Relaxed surfaces of TiPtGa (P63/mmc)

Miller indices refer to the conventional cell with roughly a = 4.4 Å, c = 5.5 Å. A slab's termination, or an adsorbate's site, needn't be the most stable one. Unless it was free, the lattice is the bulk crystal's, which may come from another functional.

A (0001) slab with C added as an adsorbate (1 C, 16 Ga, 16 Pt and 16 Ti atoms), relaxed in RPBE with the first 34 atoms held:
49
Lattice="4.4486 7.7051 0 -4.4486 7.7051 0 0 0 25.8115" pbc="T T F"
Ti 0 0.032 6.53
Ti 0 7.737 6.53
Ga 0 5.099 7.379
Pt -2.224 6.484 7.431
Pt 2.224 6.484 7.431
Ga 0 12.804 7.379
Ga -2.224 9.068 7.54
Ga 2.224 9.068 7.54
Pt 0 2.557 7.617
Pt 0 10.262 7.617
Ti -2.224 3.93 8.64
Ti 2.224 3.93 8.64
Ti 0 7.702 8.988
Ti 0 15.407 8.988
Pt 0 5.145 10.245
Pt 0 12.85 10.245
Ga 0 2.595 10.275
Ga -2.224 6.395 10.278
Ga 2.224 6.395 10.278
Pt -2.224 8.98 10.296
Pt 2.224 8.98 10.296
Ga 0 10.3 10.275
Ti 0 0.006 11.633
Ti 0 7.711 11.633
Ti -2.224 11.551 11.678
Ti 2.224 11.551 11.678
Pt 0 2.578 13.015
Ga 0 5.162 13.033
Ga -2.224 8.963 13.037
Ga 2.224 8.963 13.037
Pt 0 10.283 13.015
Ga 0 12.867 13.033
Pt -2.224 6.413 13.067
Pt 2.224 6.413 13.067
Ti -2.178 3.822 14.363
Ti 2.178 3.822 14.363
Ti 0 15.378 14.583
Ti 0 7.649 14.666
Pt 0 5.17 15.745
Pt -2.196 8.979 15.674
Pt 2.196 8.979 15.674
Ga -2.285 6.414 15.871
Ga 2.286 6.414 15.871
Ga 0 10.214 15.871
Pt 0 12.741 15.866
Ga 0 2.035 16.384
Ti -2.022 3.775 16.965
Ti 2.022 3.775 16.965
C 0 3.802 17.378

A (0001) slab (16 Ga, 16 Pt and 16 Ti atoms), relaxed in RPBE with the first 34 atoms held:
48
Lattice="4.4486 7.7051 0 -4.4486 7.7051 0 0 0 25.8115" pbc="T T F"
Ti 0 0.032 6.53
Ti 0 7.737 6.53
Ga 0 5.099 7.379
Pt -2.224 6.484 7.431
Pt 2.224 6.484 7.431
Ga 0 12.804 7.379
Ga -2.224 9.068 7.54
Ga 2.224 9.068 7.54
Pt 0 2.557 7.617
Pt 0 10.262 7.617
Ti -2.224 3.93 8.64
Ti 2.224 3.93 8.64
Ti 0 7.702 8.988
Ti 0 15.407 8.988
Pt 0 5.145 10.245
Pt 0 12.85 10.245
Ga 0 2.595 10.275
Ga -2.224 6.395 10.278
Ga 2.224 6.395 10.278
Pt -2.224 8.98 10.296
Pt 2.224 8.98 10.296
Ga 0 10.3 10.275
Ti 0 0.006 11.633
Ti 0 7.711 11.633
Ti -2.224 11.551 11.678
Ti 2.224 11.551 11.678
Pt 0 2.578 13.015
Ga 0 5.162 13.033
Ga -2.224 8.963 13.037
Ga 2.224 8.963 13.037
Pt 0 10.283 13.015
Ga 0 12.867 13.033
Pt -2.224 6.413 13.067
Pt 2.224 6.413 13.067
Ti -2.223 3.857 14.331
Ti 2.224 3.857 14.331
Ti 0 7.621 14.678
Ti 0 15.328 14.678
Pt -2.224 9 15.701
Pt 2.224 9 15.701
Ga 0 2.486 15.772
Ga 0 10.192 15.766
Pt 0 5.067 15.888
Ga -2.224 6.458 15.936
Ga 2.224 6.458 15.936
Pt 0 12.773 15.885
Ti -2.223 11.523 16.787
Ti 2.223 11.523 16.787
